Relaxed structures from a DFT study of interstitial H in amorphous In-Ga oxide (In:Ga = 1:5)

They can include metastable forms and reference structures, such as a clean host or a free molecule. Learned potentials proposed many of the starting structures, and made any amorphous part.

A periodic cell (Ga60HIn12O108, charge +1), relaxed in HSE06:
181
Lattice="12.9408 0 0 0 12.9408 0 0 0 12.9408" pbc="T T T"
Ga 6.043 5.4 0.144
O 9.568 12.352 0.106
In 12.181 8.088 0.204
O 6.04 8.624 0.212
Ga 10.058 1.215 0.363
O 5.769 1.935 0.408
O 8.365 2.037 0.399
O 2.925 2.207 0.439
Ga 7.86 8.37 0.432
Ga 5.061 10.33 0.382
O 8.632 9.987 0.636
In 2.784 0.206 0.925
O 7.323 4.309 0.883
O 6.531 11.5 0.885
Ga 5.667 0.162 1.129
O 0.266 3.317 1.113
Ga 9.175 3.991 1.104
O 1.053 8.272 1.137
O 11.675 0.574 1.215
O 12.439 5.997 1.17
O 10.576 2.818 1.281
H 10.817 5.654 1.436
O 11.796 10.829 1.392
O 10.585 8.17 1.494
O 1.397 11.822 1.507
Ga 2.019 3.361 1.555
Ga 2.254 6.857 1.566
O 2.822 5.039 1.673
Ga 6.891 2.598 1.822
O 5.39 6.071 1.784
O 7.969 7.196 1.822
In 2.175 9.923 1.79
O 10.026 5.454 1.982
Ga 12.12 2.184 2.142
In 9.995 10.073 2.192
O 4.352 10.473 2.168
Ga 12.692 12.337 2.261
O 4.288 0.215 2.419
O 6.988 0.796 2.442
O 3.182 8.044 2.713
O 0.632 1.123 2.811
Ga 4.367 4.865 2.776
Ga 6.568 6.954 2.945
Ga 9.633 7.195 2.87
O 5.269 3.232 2.962
O 8.329 3.202 2.974
Ga 12.449 5.989 3.023
O 2.162 3.173 3.403
O 1.293 6.487 3.41
O 9.674 11.794 3.387
Ga 4.425 9.175 3.517
Ga 7.985 12.629 3.505
O 9.191 8.892 3.747
O 6.081 8.488 3.804
O 1.324 9.713 3.76
Ga 4.918 12.014 3.766
O 11.237 2.227 3.91
O 11.335 7.138 3.921
O 6.722 11.393 3.969
O 12.745 4.526 4.132
O 12.42 11.824 4.062
Ga 9.448 2.29 4.21
Ga 1.583 1.596 4.335
O 6.048 5.802 4.35
O 8.638 6.222 4.264
Ga 1.721 4.767 4.4
O 3.537 5.238 4.392
Ga 1.836 8.045 4.398
Ga 4.771 2.286 4.522
In 7.502 4.377 4.541
O 4.112 10.611 4.668
In 7.572 9.665 4.84
Ga 1.057 11.215 4.843
O 8.563 0.827 4.883
O 2.049 12.814 4.941
O 4.863 0.493 5.013
Ga 10.778 11.487 4.961
Ga 12.111 3.175 5.248
O 3.491 8.236 5.293
Ga 11.767 8.166 5.38
O 6.207 2.973 5.498
O 9.152 3.584 5.473
O 3.19 2.247 5.569
In 4.577 6.517 5.612
O 0.684 2.315 5.802
O 0.53 7.549 5.833
O 11.582 9.952 5.78
Ga 8.9 6.868 5.921
O 9.032 10.861 5.913
Ga 3.326 0.37 6.233
O 1.566 4.861 6.299
O 7.537 8.025 6.312
O 1.752 10.484 6.345
Ga 3.744 10.018 6.4
O 10.697 12.805 6.356
Ga 8.752 12.619 6.488
O 10.398 7.749 6.653
O 6.928 12.912 6.678
Ga 6.775 1.819 6.781
O 11.334 3.385 6.872
O 5.818 9.973 6.912
Ga 2.05 3.073 7.075
Ga 0.692 6.221 7.192
O 3.979 11.838 7.154
Ga 9.517 3.758 7.328
O 9.112 5.614 7.285
Ga 5.747 11.769 7.528
O 4.459 6.486 7.617
In 10.358 9.723 7.585
O 8.085 2.681 7.805
O 2.609 1.153 7.916
Ga 6.976 8.87 7.856
O 3.171 9.107 7.949
O 3.681 3.533 7.979
Ga 1.531 9.958 8.057
Ga 10.882 12.816 8.215
O 5.745 1.852 8.306
O 12.053 6.129 8.293
Ga 10.249 6.586 8.422
O 8.396 9.9 8.408
O 9.014 12.771 8.414
Ga 12.054 3.038 8.578
O 0.912 3.389 8.614
Ga 4.542 4.939 8.663
O 1.607 6.801 8.678
O 0.012 9.162 8.656
Ga 3.33 7.467 8.878
O 11.161 11.146 8.872
O 11.843 1.188 8.986
Ga 4.088 1.936 9.097
O 10.419 3.723 9.14
O 6.356 4.716 9.078
O 6.305 11.743 9.245
Ga 6.92 2.922 9.343
O 6.573 7.814 9.322
O 1.422 11.362 9.296
O 10.455 8.268 9.386
Ga 8.106 11.49 9.401
Ga 2.18 0.053 9.459
In 12.857 7.408 9.815
O 3.968 0.174 9.928
O 9.041 5.997 9.87
Ga 7.19 6.134 9.919
O 3.835 5.898 10.033
In 12.657 10.551 10.279
Ga 1.424 3.088 10.445
O 3.278 2.852 10.55
O 3.62 8.44 10.452
O 1.193 1.143 10.594
O 8.165 2.841 10.692
O 5.731 2.32 10.831
Ga 9.957 3.153 10.821
Ga 12.263 1.095 10.868
O 12.462 3.118 10.921
Ga 9.69 9.166 10.867
Ga 5.308 12.237 10.906
O 8.603 10.654 10.959
In 5.573 8.436 11.107
O 0.695 8.712 11.325
O 10.546 1.548 11.523
Ga 9.891 6.234 11.487
O 11.742 6.577 11.502
O 5.514 10.485 11.459
O 12.266 12.243 11.476
O 7.073 12.873 11.526
O 1.515 4.633 11.59
O 6.527 6.418 11.628
Ga 3.167 5.429 11.674
O 11.208 9.771 11.787
Ga 7.191 1.751 11.908
O 8.982 7.789 11.932
Ga 2.459 8.576 11.886
Ga 4.364 2.645 12.123
O 10.045 4.53 12.207
O 4.55 4.475 12.489
In 12.514 4.572 12.512
Ga 7.956 11.495 12.601
O 2.865 6.935 12.694
Ga 11.169 11.486 12.732
O 4.388 12.624 12.661
O 3.184 9.887 12.892

A periodic cell (Ga60HIn12O108, charge +1), relaxed in r2SCAN:
181
Lattice="12.9408 0 0 0 12.9408 0 0 0 12.9408" pbc="T T T"
In 12.19 8.181 0.144
H 9.41 9.553 0.126
O 9.575 12.268 0.124
Ga 6.163 5.349 0.237
O 5.957 8.647 0.228
Ga 7.707 8.15 0.32
Ga 10.02 1.181 0.385
O 8.258 1.705 0.446
O 5.76 1.965 0.433
O 2.901 2.227 0.39
Ga 5.062 10.422 0.369
O 8.618 9.848 0.612
O 7.546 4.251 0.809
In 2.788 0.217 0.867
O 6.621 11.552 0.893
O 1.103 8.477 0.952
O 0.19 3.342 1.095
O 12.927 6.123 1.095
Ga 5.688 0.207 1.183
O 11.662 0.574 1.186
O 10.47 2.78 1.334
Ga 9.388 4.249 1.284
O 10.597 8.256 1.439
O 11.807 10.841 1.404
Ga 1.968 3.369 1.52
Ga 1.919 6.784 1.524
O 1.398 11.848 1.498
O 2.808 5.026 1.608
O 8.025 7.074 1.747
Ga 7.048 2.569 1.767
In 2.237 9.972 1.841
O 5.563 5.966 1.907
Ga 12.077 2.195 2.142
O 10.388 5.511 2.162
O 4.44 10.473 2.191
In 10.052 10.11 2.317
Ga 12.706 12.369 2.265
O 4.253 0.21 2.413
O 6.904 0.84 2.582
Ga 4.321 4.85 2.736
O 3.092 8.047 2.688
O 0.609 1.142 2.791
Ga 9.692 7.204 2.803
Ga 12.191 5.864 2.856
O 8.353 3.229 3.009
O 5.295 3.254 2.986
Ga 6.761 6.844 3.128
O 2.104 3.19 3.37
O 1.164 6.494 3.377
O 9.663 11.85 3.426
Ga 4.45 9.054 3.475
Ga 7.949 12.649 3.568
O 9.138 8.884 3.724
O 1.249 9.704 3.748
Ga 4.89 11.929 3.719
O 6.136 8.445 3.762
O 11.23 2.173 3.93
O 11.343 7.203 3.882
O 6.717 11.372 3.978
O 12.665 4.511 4.095
O 12.392 11.855 4.059
Ga 9.449 2.298 4.24
O 8.514 6.265 4.172
Ga 1.584 1.603 4.318
Ga 1.631 4.816 4.321
O 3.462 5.265 4.321
Ga 1.817 8.015 4.335
Ga 4.782 2.191 4.451
In 7.392 4.284 4.593
O 6.039 5.795 4.564
O 4.109 10.514 4.631
Ga 1.013 11.195 4.841
O 8.553 0.845 4.945
In 7.518 9.652 4.901
O 2.015 12.793 4.917
O 4.843 0.404 4.988
Ga 10.784 11.526 4.997
Ga 12.106 3.164 5.252
O 3.455 8.183 5.299
Ga 11.803 8.164 5.354
O 3.191 2.208 5.52
O 6.156 2.873 5.529
O 9.137 3.613 5.483
In 4.445 6.41 5.692
O 0.683 2.307 5.801
O 0.549 7.556 5.846
O 11.606 9.966 5.762
Ga 8.895 6.838 5.866
O 9.039 10.849 5.957
Ga 3.314 0.33 6.199
O 1.571 4.868 6.25
Ga 3.691 9.945 6.345
O 1.741 10.454 6.323
O 7.586 8.012 6.358
O 10.697 12.815 6.408
Ga 8.75 12.619 6.524
O 10.407 7.724 6.603
O 6.914 12.876 6.682
Ga 6.769 1.777 6.824
O 11.33 3.361 6.886
O 5.886 9.931 6.85
Ga 2.061 3.085 7.03
O 3.945 11.778 7.123
Ga 0.7 6.212 7.173
Ga 9.517 3.746 7.338
O 9.1 5.601 7.255
In 10.371 9.713 7.545
Ga 5.718 11.711 7.466
O 4.438 6.498 7.7
O 8.081 2.678 7.829
O 2.626 1.159 7.894
O 3.705 3.564 7.945
Ga 6.994 8.845 7.896
O 3.188 9.114 7.965
Ga 1.542 9.97 8.05
O 12.057 6.09 8.27
Ga 10.86 12.824 8.275
O 5.765 1.834 8.357
Ga 10.254 6.56 8.371
O 8.98 12.79 8.449
O 8.435 9.844 8.515
Ga 12.066 3.067 8.607
O 0.938 3.402 8.593
O 12.935 9.185 8.591
Ga 4.526 4.949 8.747
O 1.608 6.768 8.687
Ga 3.302 7.487 8.934
O 11.094 11.134 8.92
O 11.847 1.197 9.014
Ga 4.084 1.952 9.067
O 10.411 3.742 9.158
O 6.353 4.734 9.161
O 6.244 11.653 9.194
O 10.515 8.236 9.334
O 1.4 11.398 9.259
Ga 2.167 0.079 9.441
Ga 6.94 2.943 9.38
O 6.54 7.819 9.385
Ga 8.051 11.511 9.418
In 12.844 7.433 9.768
O 3.95 0.195 9.939
O 9.046 6.011 9.866
Ga 7.195 6.155 9.999
O 3.897 5.958 10.13
In 12.653 10.564 10.261
Ga 1.456 3.123 10.432
O 3.322 2.905 10.52
O 3.494 8.496 10.507
O 1.218 1.181 10.607
Ga 9.655 9.195 10.687
O 8.188 2.883 10.752
Ga 12.282 1.135 10.892
O 5.747 2.331 10.85
Ga 9.989 3.19 10.867
O 12.465 3.162 10.881
Ga 5.296 12.235 10.854
O 8.568 10.659 10.971
In 5.452 8.462 11.12
O 0.643 8.788 11.269
O 7.092 12.868 11.371
Ga 9.921 6.27 11.471
O 11.765 6.621 11.486
O 5.581 10.511 11.461
O 12.309 12.267 11.476
O 10.557 1.564 11.563
O 1.565 4.626 11.605
Ga 3.201 5.465 11.766
O 6.668 6.47 11.777
O 11.115 9.804 11.775
Ga 7.188 1.728 11.892
O 9.016 7.849 11.885
Ga 2.362 8.625 12.021
Ga 4.384 2.687 12.128
O 10.144 4.59 12.251
O 4.637 4.507 12.521
In 12.541 4.669 12.487
Ga 7.931 11.569 12.527
O 2.801 6.955 12.742
Ga 11.222 11.52 12.735
O 4.455 12.582 12.682
O 3.209 9.984 12.891

A periodic cell (Ga60HIn12O108, charge +1), relaxed in HSE06:
181
Lattice="12.9408 0 0 0 12.9408 0 0 0 12.9408" pbc="T T T"
Ga 7.626 7.932 0.149
In 12.218 8.17 0.136
H 9.274 9.428 0.122
O 9.595 12.2 0.126
Ga 6.198 5.19 0.28
Ga 10.069 1.135 0.381
Ga 5.098 10.283 0.421
O 8.309 1.589 0.467
O 5.868 2.062 0.516
O 2.86 2.256 0.467
O 8.5 9.784 0.587
In 2.756 0.239 0.822
O 6.516 11.587 0.8
O 7.649 4.191 0.863
O 1.13 8.493 0.938
Ga 5.677 0.277 1.141
O 0 6.148 1.082
O 11.677 0.583 1.202
O 0.164 3.394 1.156
Ga 9.485 4.293 1.193
O 10.456 2.767 1.338
O 10.603 8.284 1.382
O 11.805 10.849 1.394
Ga 1.936 6.789 1.53
O 1.416 11.854 1.495
Ga 1.943 3.396 1.573
O 2.818 5.033 1.637
O 8.005 7.097 1.722
Ga 7.218 2.495 1.782
O 5.608 5.88 1.934
In 2.256 9.976 1.855
O 10.409 5.545 2.133
Ga 12.059 2.205 2.166
In 9.996 10.131 2.215
O 4.487 10.361 2.201
O 4.245 0.062 2.304
Ga 12.711 12.362 2.262
O 6.909 0.788 2.582
Ga 9.688 7.236 2.748
O 3.083 8.03 2.695
O 0.584 1.148 2.812
Ga 4.309 4.84 2.782
Ga 12.196 5.891 2.851
O 8.341 3.16 3.109
O 5.242 3.264 3.098
Ga 6.793 6.804 3.136
O 2.051 3.218 3.419
O 1.153 6.5 3.374
O 9.652 11.824 3.406
Ga 4.442 9 3.531
Ga 7.952 12.631 3.585
O 9.152 8.904 3.66
O 1.28 9.713 3.746
Ga 4.907 11.9 3.692
O 11.34 7.242 3.84
O 6.14 8.402 3.765
O 11.217 2.21 3.958
O 6.723 11.347 3.977
O 12.39 11.833 4.048
O 12.636 4.566 4.131
O 8.515 6.268 4.141
Ga 1.542 1.615 4.341
Ga 9.447 2.282 4.325
Ga 1.611 4.842 4.348
O 3.44 5.31 4.349
Ga 1.815 8.015 4.332
Ga 4.765 2.209 4.529
In 7.336 4.228 4.602
O 6.063 5.793 4.621
O 4.115 10.506 4.626
In 7.554 9.621 4.828
Ga 1.008 11.192 4.844
O 4.787 0.395 4.924
O 1.972 12.804 4.929
O 8.562 0.801 4.97
Ga 10.774 11.509 4.971
Ga 12.097 3.206 5.264
O 3.471 8.177 5.286
Ga 11.782 8.168 5.332
O 3.165 2.207 5.546
O 6.149 2.844 5.605
O 9.068 3.591 5.55
In 4.457 6.41 5.714
O 0.654 2.324 5.819
Ga 8.876 6.82 5.842
O 0.531 7.562 5.827
O 11.583 9.961 5.758
O 9.013 10.833 5.926
Ga 3.29 0.322 6.178
O 1.534 4.867 6.266
O 7.588 8.028 6.33
Ga 3.709 9.951 6.349
O 1.746 10.445 6.316
O 10.683 12.772 6.401
Ga 8.728 12.582 6.527
O 10.382 7.731 6.571
O 6.893 12.892 6.732
Ga 6.795 1.794 6.913
O 11.306 3.37 6.894
O 5.825 9.921 6.91
Ga 2.037 3.085 7.042
O 3.938 11.79 7.103
Ga 0.674 6.229 7.161
O 9.102 5.618 7.251
Ga 9.503 3.767 7.38
In 10.343 9.725 7.52
Ga 5.696 11.71 7.502
O 4.446 6.494 7.717
O 2.584 1.179 7.86
O 8.086 2.7 7.924
Ga 7.008 8.854 7.864
O 3.672 3.599 7.968
O 3.187 9.094 7.952
Ga 1.557 9.97 8.043
O 12.045 6.134 8.257
Ga 10.249 6.603 8.342
Ga 10.864 12.808 8.257
O 5.752 1.921 8.398
O 8.986 12.777 8.441
O 8.415 9.883 8.469
Ga 12.066 3.042 8.589
O 0.926 3.388 8.618
O 0.027 9.18 8.609
O 1.593 6.756 8.673
Ga 4.532 4.958 8.781
Ga 3.274 7.462 8.934
O 11.105 11.121 8.897
O 11.838 1.185 9.009
Ga 4.043 1.976 9.025
O 10.443 3.74 9.183
O 1.399 11.403 9.235
O 6.235 11.64 9.226
O 6.344 4.774 9.266
O 10.494 8.271 9.291
Ga 2.16 0.086 9.4
O 6.566 7.865 9.425
Ga 8.044 11.527 9.425
Ga 6.931 2.979 9.462
O 3.961 0.192 9.782
O 9.052 6.037 9.845
In 12.866 7.438 9.767
O 3.873 5.963 10.146
Ga 7.206 6.189 10.099
In 12.669 10.563 10.239
Ga 1.474 3.103 10.449
O 3.339 2.851 10.543
O 3.43 8.519 10.481
O 1.226 1.16 10.593
Ga 9.683 9.207 10.679
O 8.213 2.929 10.816
Ga 5.305 12.445 10.85
Ga 12.296 1.122 10.883
O 5.794 2.265 10.893
O 12.49 3.134 10.936
Ga 10.026 3.176 10.88
In 5.39 8.84 10.856
O 8.517 10.61 10.954
O 0.651 8.781 11.279
Ga 9.967 6.267 11.424
O 7.165 12.876 11.353
O 11.803 6.615 11.459
O 5.371 10.739 11.512
O 12.321 12.256 11.464
O 10.568 1.539 11.56
O 1.601 4.604 11.615
O 11.147 9.807 11.726
Ga 3.25 5.429 11.802
Ga 7.25 1.73 11.921
O 6.932 6.333 11.944
O 9.093 7.851 11.858
Ga 2.362 8.615 12.056
Ga 4.384 2.51 12.168
O 10.197 4.603 12.237
O 4.419 0.244 12.477
O 4.672 4.422 12.501
In 12.602 4.675 12.487
Ga 7.933 11.538 12.528
O 2.799 6.934 12.745
Ga 11.243 11.474 12.704
O 5.95 8.637 12.873
O 3.219 9.999 12.912

A periodic cell (Ga60HIn12O108, charge +1), relaxed in r2SCAN:
181
Lattice="12.9408 0 0 0 12.9408 0 0 0 12.9408" pbc="T T T"
In 12.154 8.021 0.113
Ga 6.167 5.363 0.208
O 5.99 8.574 0.239
O 9.591 12.249 0.186
Ga 10.035 1.173 0.416
O 5.782 2.014 0.439
O 2.89 2.251 0.393
Ga 7.812 8.261 0.393
Ga 5.131 10.308 0.427
O 8.276 1.703 0.466
O 8.498 9.929 0.606
In 2.745 0.222 0.789
O 7.556 4.273 0.807
O 6.521 11.602 0.894
O 0.201 3.359 1.113
O 12.916 6.117 1.081
O 0.947 8.567 1.067
Ga 5.627 0.254 1.152
O 11.663 0.587 1.259
O 10.481 2.797 1.334
Ga 9.386 4.258 1.296
Ga 1.985 3.402 1.524
Ga 1.876 6.835 1.531
O 10.665 8.306 1.524
H 12.405 10.128 1.495
O 11.787 10.881 1.45
O 1.361 11.852 1.484
O 2.799 5.075 1.596
Ga 7.055 2.584 1.771
O 8.055 7.092 1.768
In 2.272 9.984 1.839
O 5.567 5.981 1.881
O 10.398 5.531 2.148
Ga 12.074 2.247 2.17
In 9.786 10.119 2.19
O 4.44 10.418 2.204
Ga 12.764 12.497 2.343
O 4.19 0.16 2.361
O 6.856 0.862 2.59
Ga 4.319 4.882 2.728
O 3.057 8.05 2.673
O 0.644 1.214 2.812
Ga 9.707 7.222 2.833
Ga 12.183 5.865 2.872
O 8.366 3.239 3.01
O 5.282 3.277 2.979
Ga 6.761 6.85 3.107
O 2.142 3.232 3.374
O 1.127 6.51 3.38
O 9.642 11.847 3.369
Ga 4.419 9.028 3.527
Ga 7.924 12.663 3.547
O 9.117 8.886 3.74
O 1.253 9.735 3.748
Ga 4.885 11.927 3.687
O 6.118 8.435 3.77
O 11.233 2.174 3.944
O 11.318 7.154 3.95
O 6.708 11.368 3.951
O 12.674 4.489 4.077
O 12.391 11.871 4.064
Ga 9.449 2.293 4.247
O 8.522 6.255 4.188
Ga 1.635 1.647 4.335
Ga 1.635 4.838 4.322
O 3.452 5.329 4.306
Ga 1.795 8.034 4.336
Ga 4.803 2.209 4.442
O 6.031 5.786 4.532
In 7.417 4.304 4.6
O 4.096 10.534 4.631
O 4.841 0.414 4.943
O 8.55 0.838 4.93
In 7.499 9.655 4.899
Ga 1.015 11.216 4.854
O 2.017 12.812 4.911
Ga 10.751 11.495 4.957
Ga 12.114 3.166 5.263
O 3.466 8.197 5.269
Ga 11.791 8.178 5.372
O 3.211 2.222 5.517
O 6.181 2.877 5.518
O 9.148 3.603 5.496
In 4.469 6.425 5.691
O 0.698 2.32 5.808
O 11.606 9.977 5.767
Ga 8.897 6.851 5.872
O 0.551 7.582 5.852
O 9.037 10.858 5.908
Ga 3.331 0.334 6.183
O 1.565 4.875 6.249
O 7.559 8.001 6.342
O 1.753 10.478 6.327
Ga 3.716 9.974 6.356
O 10.696 12.805 6.379
Ga 8.751 12.61 6.514
O 10.394 7.752 6.635
O 6.915 12.876 6.679
Ga 6.79 1.783 6.817
O 5.862 9.941 6.849
O 11.341 3.362 6.897
Ga 2.061 3.085 7.042
O 3.963 11.797 7.121
Ga 0.702 6.224 7.167
O 9.118 5.606 7.253
Ga 9.528 3.751 7.351
Ga 5.73 11.724 7.502
In 10.381 9.729 7.58
O 4.446 6.479 7.701
O 8.094 2.676 7.838
O 2.615 1.153 7.874
O 3.702 3.548 7.942
Ga 6.997 8.859 7.875
O 3.18 9.095 7.943
Ga 1.531 9.94 8.03
Ga 10.873 12.832 8.243
O 5.771 1.827 8.34
O 12.054 6.105 8.261
Ga 10.251 6.593 8.376
O 8.417 9.896 8.432
O 8.995 12.791 8.437
Ga 12.078 3.056 8.615
O 0.947 3.401 8.608
O 12.917 9.169 8.573
O 1.619 6.779 8.675
Ga 4.509 4.929 8.761
Ga 3.325 7.478 8.927
O 11.136 11.159 8.917
O 11.862 1.187 9.013
Ga 4.09 1.921 9.05
O 6.341 4.703 9.14
O 10.426 3.722 9.175
O 6.268 11.635 9.224
O 1.426 11.36 9.26
Ga 2.187 0.05 9.417
Ga 6.939 2.917 9.387
O 6.572 7.813 9.351
O 10.491 8.256 9.383
Ga 8.085 11.505 9.425
O 9.043 5.989 9.842
In 12.857 7.421 9.76
O 3.98 0.143 9.855
Ga 7.191 6.128 9.951
O 3.855 5.939 10.132
In 12.679 10.548 10.252
Ga 1.478 3.094 10.439
O 3.337 2.865 10.512
O 3.59 8.5 10.482
O 1.238 1.138 10.604
O 5.764 2.288 10.849
O 8.196 2.85 10.756
Ga 9.69 9.157 10.837
Ga 12.3 1.107 10.889
Ga 9.995 3.142 10.872
O 12.489 3.117 10.892
Ga 5.309 12.237 10.878
O 8.648 10.661 10.961
In 5.549 8.444 11.117
O 0.694 8.761 11.244
O 7.131 12.828 11.403
Ga 9.903 6.207 11.451
O 11.762 6.569 11.451
O 5.599 10.505 11.514
O 12.325 12.242 11.501
O 10.576 1.525 11.585
O 1.572 4.601 11.613
O 6.625 6.433 11.698
Ga 3.186 5.48 11.797
O 11.212 9.768 11.796
Ga 7.207 1.693 11.904
O 9.051 7.777 11.942
Ga 2.425 8.665 11.934
Ga 4.393 2.663 12.124
O 10.161 4.549 12.243
O 4.626 4.505 12.517
In 12.544 4.625 12.478
Ga 7.923 11.485 12.577
O 4.421 12.8 12.562
O 2.701 6.998 12.727
Ga 11.159 11.469 12.656
O 3.225 9.995 12.889

A periodic cell (Ga60HIn12O108, charge +1), relaxed in HSE06:
181
Lattice="12.9408 0 0 0 12.9408 0 0 0 12.9408" pbc="T T T"
In 12.169 8.011 0.111
Ga 6.176 5.356 0.215
O 6.011 8.584 0.208
O 9.604 12.253 0.158
Ga 10.05 1.172 0.404
O 8.291 1.698 0.444
O 2.897 2.243 0.428
Ga 7.825 8.269 0.388
Ga 5.127 10.301 0.416
O 5.793 2.006 0.457
O 8.524 9.931 0.599
In 2.778 0.219 0.816
O 7.575 4.268 0.803
O 6.526 11.58 0.872
O 0.199 3.362 1.129
O 12.918 6.113 1.078
O 0.949 8.565 1.066
Ga 5.65 0.237 1.151
O 11.658 0.592 1.277
O 10.471 2.797 1.332
Ga 9.408 4.274 1.253
O 11.797 10.885 1.425
Ga 1.98 3.396 1.545
Ga 1.881 6.834 1.534
O 10.68 8.299 1.511
H 12.417 10.138 1.461
O 1.384 11.868 1.504
O 2.796 5.068 1.616
Ga 7.105 2.556 1.75
O 8.053 7.103 1.765
In 2.275 9.98 1.827
O 5.587 5.956 1.9
O 10.399 5.532 2.143
Ga 12.061 2.251 2.178
In 9.809 10.101 2.176
O 4.434 10.404 2.19
Ga 12.771 12.502 2.345
O 4.225 0.139 2.364
O 6.9 0.834 2.561
Ga 4.314 4.879 2.741
O 3.058 8.05 2.672
O 0.619 1.222 2.84
Ga 9.705 7.217 2.824
Ga 12.184 5.874 2.869
O 8.343 3.227 3.027
O 5.261 3.282 3.026
Ga 6.772 6.848 3.117
O 2.125 3.233 3.394
O 1.129 6.517 3.378
O 9.65 11.811 3.364
Ga 4.422 9.034 3.517
Ga 7.945 12.645 3.543
O 9.116 8.884 3.714
O 1.283 9.745 3.743
Ga 4.896 11.935 3.709
O 6.118 8.434 3.764
O 11.214 2.216 3.947
O 11.316 7.162 3.938
O 6.715 11.37 3.963
O 12.672 4.513 4.088
O 12.399 11.848 4.056
O 8.513 6.255 4.182
Ga 9.433 2.305 4.262
Ga 1.633 4.849 4.33
O 3.45 5.337 4.317
Ga 1.801 8.041 4.327
Ga 1.612 1.655 4.357
Ga 4.782 2.226 4.481
In 7.375 4.283 4.588
O 6.042 5.802 4.563
O 4.108 10.533 4.629
Ga 1.03 11.217 4.849
O 8.571 0.818 4.917
In 7.514 9.647 4.87
O 2.002 12.825 4.93
O 4.817 0.426 4.952
Ga 10.755 11.488 4.951
Ga 12.108 3.188 5.262
O 3.467 8.2 5.264
Ga 11.779 8.17 5.372
O 3.191 2.227 5.542
O 9.095 3.601 5.51
O 6.167 2.875 5.551
In 4.465 6.439 5.687
O 0.681 2.336 5.821
O 0.542 7.583 5.839
O 11.576 9.963 5.763
Ga 8.878 6.843 5.869
O 9.021 10.856 5.898
Ga 3.317 0.337 6.197
O 1.553 4.881 6.255
O 7.562 8.021 6.33
O 1.755 10.478 6.325
Ga 3.724 9.976 6.358
O 10.692 12.786 6.37
Ga 8.743 12.604 6.504
O 10.378 7.751 6.625
O 6.912 12.895 6.694
Ga 6.782 1.795 6.856
O 11.318 3.369 6.888
O 5.84 9.942 6.869
Ga 2.054 3.097 7.051
O 3.967 11.8 7.116
Ga 0.699 6.239 7.163
O 9.118 5.616 7.256
Ga 9.51 3.762 7.355
Ga 5.729 11.726 7.503
In 10.349 9.731 7.561
O 4.436 6.473 7.691
O 2.62 1.147 7.889
O 8.087 2.687 7.862
Ga 6.987 8.86 7.866
O 3.179 9.092 7.94
O 3.683 3.55 7.97
Ga 1.541 9.947 8.03
Ga 10.875 12.816 8.228
O 12.055 6.134 8.257
O 5.763 1.855 8.37
Ga 10.254 6.61 8.367
O 8.402 9.9 8.417
O 9.002 12.771 8.423
Ga 12.067 3.041 8.592
O 0.93 3.387 8.61
O 0.002 9.167 8.59
O 1.615 6.783 8.67
Ga 4.515 4.933 8.755
Ga 3.321 7.472 8.921
O 11.148 11.142 8.883
O 11.842 1.183 9.004
Ga 4.078 1.924 9.068
O 6.342 4.719 9.148
O 10.434 3.72 9.175
O 6.272 11.656 9.222
O 1.427 11.36 9.26
Ga 2.19 0.045 9.424
Ga 6.935 2.939 9.409
O 6.576 7.818 9.352
O 10.475 8.268 9.367
Ga 8.082 11.499 9.414
O 9.048 5.999 9.841
In 12.868 7.425 9.759
O 3.979 0.144 9.87
Ga 7.197 6.139 9.96
O 3.841 5.924 10.123
In 12.678 10.544 10.236
Ga 1.472 3.087 10.439
O 3.328 2.845 10.539
O 3.597 8.472 10.484
O 1.227 1.135 10.588
O 8.206 2.841 10.756
Ga 9.694 9.158 10.833
Ga 12.298 1.106 10.874
O 5.77 2.317 10.876
Ga 10.002 3.143 10.867
O 12.496 3.113 10.912
O 8.642 10.656 10.95
Ga 5.307 12.235 10.884
In 5.552 8.453 11.104
O 0.698 8.756 11.244
Ga 9.92 6.216 11.438
O 11.774 6.578 11.448
O 7.122 12.826 11.412
O 5.567 10.5 11.497
O 12.316 12.236 11.476
O 10.587 1.533 11.581
O 1.575 4.594 11.611
O 6.622 6.423 11.7
Ga 3.187 5.474 11.791
O 11.219 9.767 11.777
Ga 7.209 1.688 11.897
O 9.055 7.777 11.932
Ga 2.427 8.651 11.929
Ga 4.395 2.668 12.148
O 10.172 4.56 12.233
O 4.623 4.51 12.529
In 12.568 4.619 12.48
Ga 7.936 11.486 12.571
Ga 11.162 11.46 12.635
O 4.426 12.794 12.576
O 2.692 6.986 12.726
O 3.221 9.977 12.886
